Relaxed point defects in B2AsP (I-42d)

Each is one defect in a periodic cell, named by the atoms that it adds and removes. Nearby atoms may have rearranged, and its site needn't be the most stable one. Unless it was free, the lattice is the bulk crystal's, which may come from another functional.

One P vacancy (As20B40P19, charge -1), loosely relaxed in r2SCAN+rVV10:
79
Lattice="4.6521 0 9.29 -9.3042 4.6521 0 -4.6521 -9.3042 0" pbc="T T T"
P -6.976 -2.332 0.023
As -9.295 0.005 0.001
As -4.642 -0.009 0.041
P -7.003 2.349 0.037
B -5.901 -5.821 1.15
B -12.674 -3.443 1.065
B -1.27 -1.202 1.094
B -10.582 -5.8 1.184
B -8.059 -3.505 1.174
B -3.394 -3.514 1.174
B -10.552 -1.157 1.156
B -5.902 -1.163 1.198
B -8.064 1.182 1.181
B -3.379 1.168 1.177
As -4.613 -6.996 2.265
P -6.961 -4.673 2.327
P -2.321 -4.661 2.341
P -11.685 -4.601 2.286
As -9.322 -2.337 2.331
As -4.623 -2.328 2.344
As -0.031 -2.285 2.298
P -6.991 0.015 2.339
P -2.262 -0.028 2.283
As -4.651 2.33 2.326
B 0.772 -0.688 3.331
B -0.772 0.741 3.331
B -8.083 -5.791 3.493
B -3.482 -5.763 3.484
B -10.492 -3.602 3.486
B -5.799 -3.589 3.492
B -1.166 -3.535 3.486
B -8.158 -1.072 3.49
B -3.456 -1.038 3.481
B -5.866 1.136 3.495
P -9.293 -4.691 4.64
P -0.038 -4.658 4.639
P -4.605 -4.647 4.643
As -6.974 -2.331 4.64
P -4.652 0.037 4.636
As -2.158 2.182 4.607
As -7.129 2.466 4.608
As -2.461 -7.128 4.682
As -2.182 -2.165 4.676
B -5.687 -5.85 5.805
B -1.138 -5.861 5.793
B -8.234 -3.503 5.796
B 1.038 -3.457 5.801
B -3.506 -3.427 5.794
B -5.717 -1.152 5.788
B -3.53 1.161 5.802
B -5.763 3.482 5.802
B -0.715 -0.777 5.964
B 0.665 0.707 5.971
P -0.017 -6.986 6.944
As -6.965 -4.673 6.942
P -4.622 -2.312 6.949
As -6.98 0.021 6.925
P -4.643 2.322 6.938
P -4.69 -7.051 7.006
As -2.327 -4.651 6.966
P 0.021 -2.281 7.007
As -2.296 0.031 7.022
As 2.287 -0.047 7
B -1.188 -8.047 8.108
B -3.495 -5.929 8.118
B -5.794 -3.395 8.091
B -1.167 -3.387 8.134
B -3.473 -1.254 8.142
B -8.143 -1.235 8.086
B -5.807 1.235 8.105
B -3.493 3.402 8.113
B 1.186 -1.3 8.201
B -1.201 1.28 8.22
P -6.955 -2.299 9.225
P -2.326 -6.975 9.283
As -4.664 -4.661 9.284
As 0.005 -4.653 9.281
As -9.312 -4.647 9.25
P 2.338 -2.376 9.286

One P vacancy (As20B40P19, charge -2, atomic moments summing to 0.5 μB), loosely relaxed in r2SCAN+rVV10:
79
Lattice="4.6521 0 9.29 -9.3042 4.6521 0 -4.6521 -9.3042 0" pbc="T T T"
As -4.647 -4.66 0
P -6.971 -2.333 0.016
As -9.296 0.007 0.005
As -4.638 -0.008 0.047
P -7.007 2.357 0.048
B -12.667 -3.434 1.054
B -1.271 -1.209 1.089
B -10.581 -5.796 1.192
B -5.902 -5.837 1.163
B -8.049 -3.507 1.164
B -3.394 -3.51 1.175
B -10.554 -1.155 1.157
B -5.902 -1.164 1.197
B -8.064 1.184 1.191
B -3.365 1.165 1.195
As -4.597 -7.008 2.284
P -6.965 -4.674 2.329
P -2.319 -4.655 2.338
P -11.679 -4.582 2.286
As -9.31 -2.335 2.32
As -4.623 -2.326 2.346
As -0.028 -2.283 2.299
P -6.982 0.016 2.339
P -2.239 -0.04 2.302
As -4.647 2.333 2.333
B 0.72 -0.618 3.273
B -0.647 0.63 3.28
B -8.112 -5.759 3.506
B -3.467 -5.748 3.484
B -10.487 -3.57 3.478
B -5.8 -3.591 3.492
B -1.163 -3.539 3.479
B -8.15 -1.066 3.486
B -3.451 -1.047 3.487
B -5.846 1.122 3.5
P -9.309 -4.666 4.637
P -4.614 -4.657 4.645
P -0.011 -4.631 4.637
As -6.972 -2.33 4.639
P -4.642 0.031 4.639
As -2.212 2.22 4.613
As -7.093 2.456 4.605
As -2.404 -7.064 4.683
As -2.2 -2.2 4.68
B -5.707 -5.848 5.804
B -1.094 -5.819 5.777
B -8.238 -3.496 5.795
B -3.523 -3.447 5.79
B 1.061 -3.445 5.798
B -5.713 -1.154 5.789
B -3.554 1.172 5.816
B -5.754 3.492 5.804
B -0.708 -0.757 6.031
B 0.518 0.582 6.021
P -0.014 -6.973 6.939
As -6.966 -4.67 6.943
P -4.624 -2.322 6.947
As -6.977 0.023 6.925
P -4.653 2.33 6.946
P -4.712 -7.078 6.981
As -2.321 -4.658 6.957
P 0.024 -2.292 7.013
As -2.318 0.034 7.033
As 2.255 -0.046 6.968
B -1.202 -8.046 8.086
B -3.499 -5.953 8.095
B -5.796 -3.396 8.092
B -1.168 -3.397 8.133
B -3.482 -1.259 8.143
B -8.139 -1.236 8.088
B -5.81 1.238 8.111
B -3.495 3.405 8.116
B 1.189 -1.305 8.203
B -1.214 1.284 8.23
As -9.319 -4.643 9.24
P -6.947 -2.295 9.222
P -2.328 -6.982 9.28
As -4.659 -4.67 9.274
P 2.334 -2.377 9.286

One As vacancy (As19B40P20, charge -1, atomic moments summing to 0.9 μB), loosely relaxed in r2SCAN+rVV10:
79
Lattice="4.6521 0 9.29 -9.3042 4.6521 0 -4.6521 -9.3042 0" pbc="T T T"
P -2.323 -2.325 0.002
As -9.295 0.006 0.001
As -4.65 0.003 0
P -6.992 2.354 0.012
B -10.55 -5.813 1.172
B -5.907 -5.83 1.157
B -12.618 -3.455 1.188
B -8.051 -3.493 1.16
B -3.408 -3.499 1.156
B -10.547 -1.157 1.157
B -5.903 -1.161 1.163
B -1.313 -1.242 1.206
B -8.047 1.173 1.165
B -3.393 1.161 1.157
As -4.647 -7.018 2.279
P -6.973 -4.661 2.317
P -2.322 -4.655 2.318
P -11.628 -4.645 2.309
As -9.3 -2.328 2.321
As -4.65 -2.327 2.322
P -6.973 0.005 2.321
P -2.304 -0.004 2.294
As -9.301 2.347 2.299
As -4.642 2.325 2.318
B -8.138 -5.729 3.488
B -3.497 -5.743 3.469
B -10.457 -3.584 3.494
B -5.819 -3.581 3.483
B -1.151 -3.573 3.476
B -8.139 -1.071 3.483
B -3.479 -1.064 3.477
B 1.165 -1.067 3.476
B -5.812 1.08 3.486
B -1.161 1.067 3.473
As -2.324 -6.982 4.642
P -4.66 -4.658 4.644
As -6.978 -2.328 4.648
As -2.319 -2.325 4.638
P -9.3 0.006 4.637
P -4.649 0.01 4.647
P 0.004 0.002 4.636
As -6.974 2.333 4.644
As -2.319 2.323 4.647
P -9.293 -4.653 4.652
B -3.582 -8.144 5.807
B -5.738 -5.808 5.818
B -1.064 -5.81 5.797
B -8.231 -3.485 5.818
B -3.575 -3.487 5.802
B 1.077 -3.484 5.806
B -5.727 -1.161 5.806
B -1.072 -1.159 5.805
B -3.582 1.176 5.819
B -5.727 3.496 5.814
P -4.654 -6.975 6.97
P -0.004 -6.984 6.974
As -2.32 -4.655 6.961
As -7.006 -4.641 7.007
P -4.648 -2.326 6.965
P 0.006 -2.322 6.968
As -6.978 -0.002 6.969
As -2.323 0.008 6.969
As 2.343 0.006 6.984
P -4.66 2.356 7.003
B -1.231 -7.975 8.049
B -3.488 -5.903 8.134
B -5.814 -3.39 8.129
B -1.161 -3.4 8.127
B -8.142 -1.258 8.131
B 1.168 -1.25 8.132
B -3.486 -1.25 8.129
B -5.822 1.254 8.133
B -1.171 1.263 8.139
B -3.465 3.386 8.131
P -2.31 -6.993 9.281
As -4.654 -4.651 9.288
As -0.002 -4.663 9.289
P -6.976 -2.332 9.288
P -2.321 -2.327 9.288

One As vacancy (As19B40P20, charge -2, atomic moments summing to 0.5 μB), loosely relaxed in r2SCAN+rVV10:
79
Lattice="4.6521 0 9.29 -9.3042 4.6521 0 -4.6521 -9.3042 0" pbc="T T T"
P -11.636 -2.328 -0.001
B -3.4 -3.498 1.138
B -10.566 -5.809 1.161
B -5.912 -5.829 1.16
B -8.052 -3.492 1.158
B -12.622 -3.417 1.22
B -10.547 -1.153 1.151
B -5.902 -1.16 1.157
B -1.322 -1.224 1.21
B -8.047 1.179 1.157
B -3.396 1.166 1.155
As -4.651 -7.003 2.296
P -6.975 -4.66 2.317
P -11.636 -4.641 2.309
P -2.318 -4.647 2.313
As -9.301 -2.325 2.32
As -4.645 -2.332 2.311
As -0.001 -2.292 2.286
P -6.975 0.007 2.313
P -2.313 -0.001 2.297
As -4.653 2.329 2.313
B -8.144 -5.726 3.487
B -3.487 -5.733 3.475
B -10.459 -3.584 3.495
B -5.816 -3.581 3.481
B -1.142 -3.567 3.469
B -8.138 -1.067 3.483
B -3.492 -1.066 3.475
B 1.159 -1.064 3.476
B -5.818 1.079 3.483
B -1.168 1.071 3.478
P -4.649 -4.66 4.639
As -6.981 -2.333 4.648
As -2.323 -2.325 4.633
P -9.303 0.006 4.635
P -4.654 0.001 4.639
P 0 0.006 4.638
As -6.972 2.341 4.645
As -2.321 -6.982 4.657
P -9.296 -4.654 4.657
As -2.324 2.326 4.652
B -3.574 -8.157 5.818
B -5.729 -5.802 5.819
B -1.048 -5.819 5.808
B -8.233 -3.488 5.825
B -3.576 -3.49 5.805
B 1.077 -3.485 5.802
B -5.734 -1.162 5.806
B -1.077 -1.16 5.805
B -3.6 1.169 5.807
B -5.725 3.493 5.822
P -4.648 -6.979 6.972
P -0.02 -7.009 6.999
As -7.017 -4.661 7.006
As -2.32 -4.664 6.964
P -4.656 -2.33 6.964
P 0.008 -2.322 6.965
As -6.978 0 6.974
As -2.328 0.012 6.965
As 2.372 0.019 7.01
P -4.636 2.359 6.998
B -1.185 -8.014 8.109
B -3.483 -5.91 8.147
B -5.83 -3.394 8.129
B -1.162 -3.4 8.123
B -8.147 -1.263 8.126
B -3.491 -1.252 8.125
B 1.178 -1.253 8.125
B -5.812 1.265 8.122
B -1.166 1.261 8.144
B -3.465 3.364 8.109
P -2.295 -7.007 9.274
As -0.005 -4.666 9.284
As -4.659 -4.649 9.283
P -2.323 -2.327 9.283
P 2.344 -2.313 9.285
As -4.643 0.014 9.283
As 0.013 -0.002 9.281
P -2.349 2.355 9.277

One B vacancy (As20B39P20, charge -3), relaxed in r2SCAN+rVV10:
79
Lattice="4.6521 0 9.29 -9.3042 4.6521 0 -4.6521 -9.3042 0" pbc="T T T"
P -6.964 -6.983 0
As -4.655 -4.681 0.003
P -11.65 -2.366 0.017
P -6.977 -2.327 -0.001
P -2.329 -2.334 0.002
As -9.303 0.004 0.013
As -13.888 -4.599 0.074
B -10.574 -1.171 1.14
B -1.254 -1.168 1.128
B -10.562 -5.796 1.186
B -5.918 -5.819 1.192
B -8.065 -3.481 1.168
B -3.411 -3.505 1.152
B -5.905 -1.16 1.161
B -8.04 1.178 1.153
B -3.389 1.154 1.163
As -4.593 -7.032 2.242
P -6.983 -4.65 2.314
P -2.332 -4.666 2.316
P -11.65 -4.61 2.299
As -9.323 -2.324 2.322
As -4.65 -2.332 2.316
P -6.974 0.007 2.318
P -2.306 -0.007 2.308
As -9.293 2.343 2.307
As -4.645 2.327 2.308
B -8.142 -5.724 3.487
B -3.52 -5.729 3.475
B -10.466 -3.608 3.491
B -5.82 -3.581 3.484
B -1.152 -3.581 3.462
B -8.141 -1.075 3.478
B -3.484 -1.072 3.472
B 1.195 -1.061 3.474
B -5.812 1.079 3.483
B -1.159 1.095 3.466
As -2.329 -6.98 4.629
P -4.644 -4.655 4.638
As -6.977 -2.328 4.648
As -2.314 -2.331 4.631
P -9.299 0 4.639
P -4.647 0 4.637
P 0.004 0.008 4.62
As -6.984 2.332 4.641
As -2.319 2.316 4.634
P -9.294 -4.647 4.653
B -3.584 -8.143 5.797
B -5.732 -5.811 5.805
B -1.069 -5.828 5.804
B -8.221 -3.498 5.822
B -3.573 -3.478 5.802
B 1.085 -3.49 5.803
B -5.724 -1.16 5.806
B -1.068 -1.158 5.796
B -3.593 1.167 5.807
B -5.726 3.488 5.809
P -4.647 -6.977 6.96
As -6.97 -4.651 6.985
As -2.318 -4.655 6.961
P -9.297 -2.336 6.98
P -4.639 -2.327 6.96
P 0.005 -2.329 6.96
As -6.987 -0.004 6.969
As -2.325 0.004 6.961
As 2.331 0.009 6.968
P -4.649 2.326 6.972
B -1.155 -8.079 8.141
B -3.486 -5.906 8.136
B -5.81 -3.369 8.127
B -1.158 -3.404 8.133
B -8.11 -1.267 8.134
B 1.165 -1.257 8.125
B -3.489 -1.245 8.132
B -5.82 1.251 8.129
B -1.164 1.261 8.13
B -3.514 3.405 8.134
As -4.658 -4.645 9.288
As 0.006 0 9.286
P -2.319 2.349 9.286

One B vacancy (As20B39P20, charge -2, atomic moments summing to 0.6 μB), relaxed in r2SCAN+rVV10:
79
Lattice="4.6521 0 9.29 -9.3042 4.6521 0 -4.6521 -9.3042 0" pbc="T T T"
P -11.644 -2.352 0.002
As -9.297 0.004 0.005
P -6.971 2.36 0.009
As -4.653 -9.208 0.085
B -10.558 -1.172 1.134
B -1.265 -1.165 1.14
B -10.567 -5.776 1.186
B -5.907 -5.837 1.164
B -8.054 -3.49 1.163
B -3.409 -3.503 1.154
B -5.904 -1.161 1.161
B -8.039 1.18 1.154
B -3.4 1.161 1.161
As -4.639 -7.08 2.246
P -6.973 -4.664 2.314
P -2.322 -4.671 2.307
P -11.647 -4.599 2.339
As -9.311 -2.329 2.322
As -4.653 -2.335 2.319
P -6.973 0.007 2.318
P -2.333 -0.015 2.316
As -9.293 2.341 2.31
As -4.652 2.336 2.31
B -3.491 -5.774 3.443
B -8.137 -5.729 3.485
B -10.446 -3.608 3.504
B -5.817 -3.59 3.48
B -1.153 -3.581 3.465
B -8.138 -1.076 3.477
B -3.496 -1.076 3.484
B 1.196 -1.07 3.488
B -5.81 1.081 3.484
B -1.168 1.062 3.473
As -2.315 -6.989 4.635
P -4.646 -4.681 4.617
As -6.973 -2.33 4.645
As -2.315 -2.333 4.632
P -9.297 -0.001 4.637
P -4.649 0.006 4.647
P 0.004 -0.008 4.633
As -6.979 2.325 4.647
As -2.319 2.322 4.637
P -9.281 -4.65 4.659
B -3.585 -8.143 5.797
B -5.731 -5.816 5.801
B -1.069 -5.821 5.804
B -8.216 -3.494 5.822
B -3.567 -3.499 5.784
B 1.086 -3.489 5.803
B -5.723 -1.16 5.804
B -1.073 -1.162 5.805
B -3.58 1.178 5.815
B -5.721 3.49 5.81
P -4.635 -2.332 6.947
P -4.651 -6.975 6.959
As -2.32 -4.655 6.961
As -6.963 -4.639 6.987
P -9.296 -2.327 6.973
P 0.004 -2.333 6.962
As -6.982 0.001 6.963
As -2.322 0.007 6.967
As 2.326 0.003 6.959
P -4.645 2.354 6.992
B -1.175 -8.062 8.123
B -3.498 -5.898 8.129
B -5.8 -3.365 8.12
B -1.161 -3.403 8.133
B -8.108 -1.256 8.123
B 1.163 -1.254 8.125
B -3.486 -1.248 8.125
B -5.815 1.256 8.128
B -1.166 1.268 8.133
B -3.496 3.446 8.165
P -2.333 -6.978 9.275
As 0.002 -4.676 9.284
As -4.659 -4.637 9.286
P -2.325 -2.327 9.288
P 2.32 -2.334 9.288
As 0 0.002 9.286

One interstitial P atom (As20B40P21, charge +1), loosely relaxed in r2SCAN+rVV10:
81
Lattice="4.6521 0 9.29 -9.3042 4.6521 0 -4.6521 -9.3042 0" pbc="T T T"
P -7.031 -7.049 0.007
As -9.282 -4.654 0
P -11.57 -2.303 0.023
As -4.663 -0.02 0.017
P -6.94 2.344 0.004
P -2.539 -3.913 0.687
B -6.018 -5.935 1.201
B -10.526 -5.807 1.17
B -12.63 -3.459 1.17
B -8.007 -3.529 1.156
B -4.207 -3.534 1.153
B -10.414 -1.227 1.2
B -5.979 -1.118 1.157
B -1.141 -1.052 1.19
B -3.432 1.124 1.174
B -8.025 1.202 1.171
As -4.617 -6.982 2.303
P -6.989 -4.689 2.337
P -11.584 -4.642 2.33
As -9.199 -2.383 2.343
P -6.987 0.039 2.336
P -2.299 0.016 2.32
As -4.644 2.32 2.332
As -9.258 2.361 2.338
As -4.816 -2.232 2.419
P -2.074 -4.782 2.541
B -8.143 -5.739 3.501
B -3.484 -5.719 3.497
B -10.426 -3.581 3.493
B -5.881 -3.6 3.539
B -8.107 -1.072 3.509
B -3.448 -1.08 3.477
B 1.211 -1.059 3.498
B -5.796 1.075 3.496
B -1.124 1.084 3.483
B -1.055 -3.545 3.577
As -6.927 -6.971 4.626
P -4.649 -4.636 4.637
P -4.616 0.005 4.642
P 0.035 0.002 4.643
As -2.292 -6.985 4.652
P -9.281 -4.651 4.657
As -6.983 -2.321 4.698
As -2.298 -2.326 4.654
P -9.228 0.004 4.701
As -6.942 2.33 4.662
B -3.561 -8.134 5.81
B -5.705 -5.808 5.805
B -1.052 -5.806 5.818
B -8.229 -3.487 5.836
B -3.589 -3.474 5.783
B 1.133 -3.484 5.844
B -1.037 -1.163 5.812
B -5.701 -1.15 5.819
B -3.503 1.163 5.769
B -5.691 3.492 5.807
As -2.364 -4.652 6.917
P -4.53 2.352 6.899
P -4.637 -6.978 6.967
As -6.936 -4.63 6.97
P -9.288 -2.325 6.985
P -4.629 -2.314 6.965
P 0.03 -2.342 6.978
As -6.924 0.03 6.997
As -2.282 0.003 6.958
As 2.357 0.013 6.958
B -5.658 1.313 8.04
B -1.152 -8.048 8.148
B -3.485 -5.913 8.128
B -5.784 -3.381 8.136
B -1.249 -3.376 8.06
B -3.455 -1.246 8.109
B 1.173 -1.233 8.135
B -1.144 1.253 8.135
B -3.429 3.423 8.123
B -8.128 -1.224 8.171
P 2.605 -2.073 9.145
As -0.326 -4.805 9.19
As -9.21 -4.591 9.288
P -2.338 -2.324 9.283
As -4.561 0.017 9.282

One interstitial P atom (As20B40P21, charge -1), loosely relaxed in r2SCAN+rVV10:
81
Lattice="4.6521 0 9.29 -9.3042 4.6521 0 -4.6521 -9.3042 0" pbc="T T T"
P -6.992 -6.969 0.015
As -4.651 -4.684 0.009
As -9.256 -4.601 0.008
P -6.878 -2.369 0.01
As -0.061 -0.017 0.024
As -4.694 0.064 0.02
P -6.878 2.446 0.043
P -10.334 0.361 0.382
B -5.927 -5.808 1.179
B -10.475 -5.72 1.179
B -12.77 -3.526 1.172
B -3.478 -3.48 1.193
B -8.026 -3.447 1.162
B -10.799 -1.247 1.217
B -1.314 -1.176 1.159
B -5.882 -1.149 1.193
B -3.411 1.18 1.184
B -7.763 1.275 1.299
As -4.688 -6.981 2.346
P -11.621 -4.636 2.316
P -6.989 -4.632 2.345
As -9.312 -2.26 2.274
P -2.343 -0.004 2.34
As -9.317 2.269 2.272
P -2.459 -4.676 2.404
As -4.678 -2.32 2.368
P -6.888 0.016 2.404
As -4.637 2.352 2.355
B -8.144 -5.709 3.516
B -5.848 -3.563 3.524
B -1.215 -3.61 3.474
B -10.469 -3.541 3.474
B -3.498 -1.074 3.512
B 1.177 -1.078 3.452
B -8.15 -1.038 3.484
B -1.182 1.066 3.5
B -3.591 -5.72 3.562
B -5.758 1.08 3.556
As -2.343 -6.963 4.645
P -0.038 -4.643 4.625
As -2.327 -2.335 4.642
P 0.039 -0.007 4.603
P -9.324 -4.642 4.661
P -4.707 -4.64 4.702
As -7.004 -2.31 4.671
P -4.626 0.003 4.696
As -6.978 2.328 4.651
As -2.34 2.326 4.682
B -1.008 -1.186 5.727
B -3.584 -8.132 5.803
B -1.095 -5.81 5.804
B -8.258 -3.482 5.829
B -3.601 -3.475 5.832
B 1.029 -3.488 5.765
B -5.733 -1.146 5.842
B -5.732 3.475 5.844
B -5.765 -5.805 5.853
B -3.573 1.144 5.861
P -0.003 -2.323 6.95
As -7.08 -0.016 6.917
As -2.201 -0.023 6.873
P -4.639 -6.956 6.973
P -0.042 -6.986 6.975
As -7.013 -4.652 7.004
As -2.323 -4.64 6.974
P -4.644 -2.304 7.007
As 2.301 0.005 6.975
P -4.684 2.261 7.066
B -3.264 -1.396 8.042
B -1.2 -8.053 8.144
B -3.481 -5.882 8.139
B -1.113 -3.437 8.135
B -8.179 -1.289 8.127
B 1.053 -1.163 8.128
B -6.152 1.322 8.081
B -1.152 1.309 8.137
B -5.822 -3.392 8.158
B -3.517 3.4 8.195
As -3.743 0.267 8.977
P -7.059 -2.395 9.288
P 2.146 -2.229 9.283

One interstitial P atom (As20B40P21, charge +2, atomic moments summing to 0.6 μB), loosely relaxed in r2SCAN+rVV10:
81
Lattice="4.6521 0 9.29 -9.3042 4.6521 0 -4.6521 -9.3042 0" pbc="T T T"
P -7.017 -6.967 0.004
As -9.304 -4.644 0
As -4.651 -0.032 0
P -9.118 2.718 0.435
B -1.438 -1.203 1.139
B -8.018 1.099 1.131
B -10.53 -5.818 1.17
B -5.929 -5.829 1.163
B -8.057 -3.496 1.164
B -3.458 -3.535 1.166
B -12.669 -3.421 1.204
B -10.556 -1.172 1.179
B -5.911 -1.185 1.155
B -3.418 1.151 1.155
As -4.67 -6.964 2.341
P -11.634 -4.668 2.318
P -6.99 -4.665 2.321
P -2.351 -4.674 2.315
As -4.673 -2.35 2.323
As -9.306 -2.344 2.322
P -6.961 -0.036 2.341
P -2.352 0.012 2.346
As -4.65 2.312 2.334
As 0.024 -2.387 2.625
B -8.144 -5.738 3.488
B -3.501 -5.734 3.495
B -10.469 -3.592 3.483
B -5.833 -3.598 3.486
B -8.16 -1.092 3.489
B -3.512 -1.103 3.48
B -5.819 1.063 3.491
B -1.154 1.065 3.489
B -1.249 -3.648 3.555
B 1.198 -1.04 3.565
As -2.33 -6.996 4.636
P -9.307 -4.666 4.64
P -4.663 -4.664 4.644
As -6.984 -2.343 4.641
P -4.661 -0.027 4.636
As -2.329 2.312 4.641
As -2.37 -2.338 4.669
P -9.31 -0.036 4.665
P -0.008 0.009 4.672
As -6.958 2.306 4.681
B -3.574 -8.139 5.809
B -5.726 -5.84 5.797
B -1.1 -5.831 5.808
B -8.248 -3.497 5.802
B -3.607 -3.51 5.819
B 1.058 -3.503 5.807
B -5.737 -1.185 5.8
B -1.093 -1.182 5.798
B -3.575 1.132 5.787
B -5.721 3.487 5.813
P -0.007 -6.975 6.949
As -6.954 -4.635 6.944
P -0.03 -2.35 6.949
As -6.996 -0.03 6.949
P -4.657 2.287 6.917
P -4.635 -6.984 6.955
As -2.343 -4.665 6.966
P -4.664 -2.343 6.964
As -2.329 -0.025 6.96
As 2.307 -0.025 6.964
B -1.246 -8 8.082
B -3.512 -5.899 8.13
B -5.822 -3.397 8.14
B -1.179 -3.422 8.124
B -8.156 -1.264 8.129
B -3.484 -1.29 8.116
B 1.111 -1.274 8.102
B -5.839 1.227 8.123
B -1.107 1.203 8.087
B -3.44 3.358 8.068
As 0.052 -9.04 9.236
P 2.195 -2.394 9.242
As -0.031 -4.687 9.281
P -6.963 -2.301 9.286
P -2.328 -2.349 9.284
As -4.665 -0.073 9.264
P -2.169 2.294 9.253

One interstitial As atom (As21B40P20, charge +1), loosely relaxed in r2SCAN+rVV10:
81
Lattice="4.6521 0 9.29 -9.3042 4.6521 0 -4.6521 -9.3042 0" pbc="T T T"
P -11.731 -2.395 0.007
P -6.951 -2.319 0.005
As -0.053 -0.019 0.019
As -9 1.654 0.632
B -3.424 -3.517 1.148
B -5.832 -1.194 1.143
B -7.252 1.204 1.133
B -5.926 -5.813 1.161
B -10.451 -5.704 1.19
B -12.785 -3.526 1.17
B -8.021 -3.454 1.163
B -10.683 -1.285 1.2
B -1.409 -1.073 1.194
B -3.446 1.221 1.166
As -4.691 -6.985 2.324
P -2.38 -4.679 2.316
P -11.65 -4.643 2.307
P -6.977 -4.644 2.32
As -4.632 -2.355 2.325
As -9.308 -2.333 2.307
P -2.422 0.077 2.342
As -4.639 2.376 2.35
P -6.819 -0.062 2.389
As -0.311 -2.135 2.624
B -8.172 -1.041 3.449
B -8.128 -5.707 3.504
B -3.531 -5.742 3.483
B -10.47 -3.581 3.475
B -5.828 -3.578 3.479
B -3.527 -1.066 3.501
B 1.165 -1.049 3.522
B -5.758 1.094 3.541
B -1.197 1.088 3.496
B -1.299 -3.621 3.56
As -2.322 -6.977 4.615
P -9.311 -4.653 4.642
P -4.678 -4.662 4.637
P -0.044 -4.648 4.619
As -6.998 -2.323 4.626
As -6.991 2.314 4.648
As -6.983 -6.968 4.668
As -2.413 -2.329 4.701
P -4.646 0.001 4.686
P -0.014 0.031 4.663
B -3.551 -8.125 5.78
B -5.735 -5.812 5.81
B -1.093 -5.821 5.794
B -8.252 -3.481 5.802
B -3.638 -3.513 5.824
B 1.002 -3.481 5.757
B -5.759 -1.163 5.8
B -1.105 -1.153 5.813
B -3.576 1.165 5.826
B -5.733 3.482 5.804
P -4.592 -6.96 6.912
As -7.095 -0.023 6.883
P -0.033 -6.991 6.963
As -6.993 -4.648 6.965
As -2.331 -4.645 6.955
P -4.686 -2.348 6.957
P -0.026 -2.322 6.95
As -2.326 0.025 6.988
As 2.32 -0.006 6.952
P -4.672 2.299 6.96
B -5.951 1.207 8.018
B -1.03 1.249 8.046
B -1.195 -8.062 8.128
B -3.483 -5.884 8.123
B -5.85 -3.395 8.146
B -1.172 -3.397 8.119
B -8.193 -1.271 8.122
B -3.474 -1.3 8.108
B 1.146 -1.257 8.102
B -3.488 3.352 8.178
As -4.969 -0.342 9.081
P -1.978 2.453 9.181
P -2.341 -6.966 9.286
As -0.027 -4.663 9.282
As -4.597 -4.581 9.284
P 2.264 -2.336 9.273
As 0.04 0.002 9.276

One interstitial As atom (As21B40P20, charge -1), loosely relaxed in r2SCAN+rVV10:
81
Lattice="4.6521 0 9.29 -9.3042 4.6521 0 -4.6521 -9.3042 0" pbc="T T T"
P -6.994 -6.969 0.016
As -4.649 -4.686 0.008
As -9.255 -4.599 0.009
P -11.717 -2.408 0.008
P -6.873 -2.372 0.009
As -0.068 -0.021 0.026
As -4.702 0.071 0.02
P -6.874 2.457 0.045
As -10.322 0.348 0.382
B -5.926 -5.809 1.179
B -10.473 -5.713 1.182
B -12.779 -3.537 1.175
B -3.478 -3.485 1.193
B -8.025 -3.449 1.161
B -1.321 -1.176 1.16
B -5.885 -1.149 1.192
B -3.415 1.181 1.184
B -10.82 -1.317 1.278
B -7.758 1.279 1.299
As -4.693 -6.985 2.347
P -11.62 -4.635 2.32
P -6.988 -4.632 2.343
As -9.308 -2.282 2.296
P -2.348 -0.004 2.339
As -9.318 2.274 2.28
P -2.476 -4.693 2.426
As -4.68 -2.322 2.367
P -6.888 0.016 2.404
As -4.639 2.353 2.355
B -8.144 -5.708 3.514
B -5.85 -3.564 3.525
B -1.222 -3.616 3.475
B -10.468 -3.548 3.487
B -3.5 -1.076 3.511
B 1.183 -1.073 3.456
B -8.15 -1.038 3.487
B -1.184 1.063 3.498
B -3.605 -5.73 3.577
B -5.761 1.08 3.556
P -0.042 -4.644 4.623
As -2.33 -2.338 4.639
P 0.042 -0.006 4.6
As -2.345 -6.965 4.654
P -9.323 -4.645 4.665
P -4.713 -4.639 4.709
As -7.003 -2.31 4.674
P -4.625 0.004 4.693
As -6.976 2.33 4.651
As -2.34 2.328 4.677
B -1.001 -1.193 5.712
B -3.586 -8.132 5.806
B -1.096 -5.809 5.807
B -8.258 -3.48 5.833
B -3.603 -3.474 5.834
B 1.023 -3.487 5.757
B -5.731 -1.141 5.842
B -5.731 3.479 5.844
B -5.769 -5.805 5.857
B -3.569 1.146 5.851
P -0.004 -2.323 6.945
As -7.08 -0.007 6.908
As -2.185 -0.024 6.851
P -4.637 -6.952 6.974
P -0.04 -6.984 6.978
As -7.012 -4.648 7.007
As -2.323 -4.638 6.975
P -4.644 -2.3 7.01
As 2.299 0.008 6.976
P -4.675 2.272 7.053
B -3.246 -1.404 8.029
B -6.166 1.378 8.021
B -1.2 -8.051 8.146
B -3.479 -5.879 8.14
B -1.11 -3.439 8.135
B -8.171 -1.287 8.131
B 1.041 -1.153 8.125
B -1.152 1.316 8.133
B -5.821 -3.39 8.163
B -3.516 3.407 8.196
As -3.671 0.28 8.939
P 2.135 -2.215 9.274
